Relaxed surfaces of NdSc4BiSb4 (I4/m)

Miller indices refer to the conventional cell with roughly a = 9.5 Å, c = 6.1 Å. A slab's termination, or an adsorbate's site, needn't be the most stable one. Unless it was free, the lattice is the bulk crystal's, which may come from another functional.

A (001) slab (4 Bi, 4 Nd, 16 Sb and 16 Sc atoms), relaxed in r2SCAN:
40
Lattice="9.4933 0 0 0 9.4933 0 0 0 24.6283" pbc="T T F"
Bi 4.747 4.747 7.5
Nd 0 0 7.66
Sb 6.515 0.984 7.73
Sb 0.984 2.978 7.73
Sb 8.51 6.515 7.73
Sb 2.978 8.51 7.73
Sc 3.744 1.891 8.027
Sc 7.602 3.744 8.027
Sc 1.891 5.75 8.027
Sc 5.75 7.602 8.027
Bi 0 0 10.749
Sc 6.634 1 10.745
Sc 1 2.859 10.745
Nd 4.747 4.747 10.741
Sc 8.493 6.634 10.745
Sc 2.859 8.493 10.745
Sb 3.762 1.786 10.896
Sb 7.707 3.762 10.896
Sb 1.786 5.731 10.896
Sb 5.731 7.707 10.896
Sb 6.533 0.985 13.732
Sb 0.985 2.961 13.732
Sb 8.509 6.533 13.732
Sb 2.961 8.509 13.732
Nd 0 0 13.888
Sc 3.747 1.888 13.883
Sc 7.606 3.747 13.883
Bi 4.747 4.747 13.879
Sc 1.888 5.747 13.883
Sc 5.747 7.606 13.883
Sc 6.638 1.003 16.601
Sc 1.003 2.855 16.601
Sc 8.49 6.638 16.601
Sc 2.855 8.49 16.601
Sb 3.763 1.769 16.898
Sb 7.725 3.763 16.898
Sb 1.769 5.73 16.898
Sb 5.73 7.725 16.898
Nd 4.747 4.747 16.968
Bi 0 0 17.128

A (310) slab (4 Bi, 4 Nd, 16 Sb and 16 Sc atoms), relaxed in r2SCAN:
40
Lattice="6.0722 0 0 3.0361 15.0102 0 0 0 24.7784" pbc="T T F"
Bi 6.072 5.992 7.669
Sb 3.036 15.005 7.677
Sb 3.036 9.16 7.762
Sb 6.072 12.014 7.85
Sb 3.036 2.85 7.854
Nd 3.036 6 7.912
Sc 6.072 9.078 7.979
Sc 6.072 2.935 8.105
Sc 3.036 12.069 8.108
Sc 6.072 14.944 8.072
Sc 3.036 3.037 10.834
Sc 6.072 6.051 10.828
Sc 3.036 8.966 10.75
Sb 6.072 9.001 10.793
Sc 6.072 11.967 10.837
Nd 0 -0.001 10.863
Sb 6.072 3.128 10.969
Sb 3.036 6.002 10.985
Sb 3.036 11.888 10.968
Bi 6.072 15.004 11.009
Sb 3.036 3.004 13.793
Sb 6.072 5.878 13.81
Bi 3.036 9.012 13.769
Sb 6.072 12.129 13.81
Sc 6.072 2.956 13.95
Sc 3.036 5.97 13.944
Nd 6.072 9.007 13.915
Sc 3.036 12.049 13.942
Sc 3.036 0.041 14.028
Sb 6.072 0.005 13.985
Sc 6.072 6.071 16.674
Sc 3.036 9.072 16.706
Sc 6.072 11.948 16.67
Sc 3.036 14.939 16.799
Nd 3.036 3.006 16.866
Sb 3.036 6.156 16.924
Sb 3.036 12.003 16.929
Sb 6.072 14.856 17.016
Bi 6.072 3.014 17.11
Sb 6.072 9.012 17.102
